Relaxed structures: P63/mmc V2AlC(0001) on P63/mmc Ti2AlN(0001)

1 cell of V2AlC(0001) on 1 of Ti2AlN(0001), with [1-210] along [11-20]; the film is strained by +3.3% and +3.3% in the plane and −2.1% along its normal. The learned potential PET-MAD placed the film on the substrate, for up to three pairs of terminations. DFT then relaxed up to 6 Å on each side of the interface, with the rest of the substrate held and the rest of the film rigid, and the same atoms of each slab alone.

The interface (4 Al, 2 C, 2 N, 4 Ti and 4 V atoms), relaxed in r2SCAN+rVV10:
16
Lattice="2.9751 0 0 -1.4876 2.5765 0 0 0 38.4" pbc="T T F"
Al 0.001 1.715 7.022
Ti 1.487 0.858 9.249
N 2.974 0.001 10.421
Ti -0.001 1.718 11.582
Al 1.488 0.859 13.788
Ti 0.002 1.715 16.015
N -1.483 2.572 17.185
Ti 1.493 0.854 18.355
V -0.017 1.72 20.673
C 2.962 0 21.758
V 1.478 0.857 22.865
Al -0.014 1.718 24.981
V 1.471 0.859 27.109
C 2.958 0.001 28.195
V -0.015 1.719 29.28
Al 1.471 0.864 31.451

The strained slab of P63/mmc V2AlC(0001) alone (2 Al, 2 C and 4 V atoms), relaxed in r2SCAN+rVV10:
8
Lattice="2.9751 0 0 -1.4876 2.5765 0 0 0 24" pbc="T T F"
V -0.016 1.705 6.644
C 1.473 2.563 7.63
V 1.472 0.846 8.743
Al -0.017 1.706 10.879
V 1.469 0.847 13.007
C 1.468 2.566 14.093
V -0.018 1.707 15.178
Al 1.468 0.852 17.35

The interface (4 Al, 2 C, 2 N, 4 Ti and 4 V atoms), relaxed in r2SCAN+rVV10:
16
Lattice="2.9751 0 0 -1.4876 2.5765 0 0 0 38.4" pbc="T T F"
Al 0.001 1.715 7.138
Ti 1.487 0.858 9.365
N 2.974 0.001 10.537
Ti -0.001 1.718 11.698
Al 1.488 0.859 13.904
Ti -0.002 1.718 16.125
N 1.487 2.575 17.282
Ti 1.487 0.857 18.449
Al -0.004 1.718 20.671
V 1.484 0.858 22.789
C 2.968 0.001 23.866
V -0.011 1.721 24.951
Al 1.479 0.86 27.062
V -0.007 1.72 29.203
C 2.968 0 30.29
V 1.481 0.858 31.291

The strained slab of P63/mmc V2AlC(0001) alone (2 Al, 2 C and 4 V atoms), relaxed in r2SCAN+rVV10:
8
Lattice="2.9751 0 0 -1.4876 2.5765 0 0 0 24" pbc="T T F"
Al -0.012 1.717 6.736
V 1.487 0.852 8.844
C 1.483 2.572 9.927
V -0.007 1.714 11.011
Al 1.482 0.854 13.12
V -0.004 1.714 15.26
C 1.483 2.571 16.348
V 1.484 0.852 17.349

The interface (4 Al, 2 C, 2 N, 4 Ti and 4 V atoms), relaxed in r2SCAN+rVV10:
16
Lattice="2.9751 0 0 -1.4876 2.5765 0 0 0 38.4" pbc="T T F"
Ti 0.001 1.714 7.132
N 0 0.001 8.289
Ti 1.489 0.857 9.442
Al 0 1.718 11.663
Ti 1.487 0.859 13.873
N 2.975 0 15.038
Ti 0 1.718 16.206
Al 1.488 0.858 18.43
V 0.001 1.716 20.551
C -1.483 2.573 21.629
V 1.496 0.854 22.715
Al 0.003 1.715 24.835
V 1.488 0.857 26.963
C 1.487 2.576 28.05
V 0.002 1.716 29.134
Al 1.488 0.862 31.306
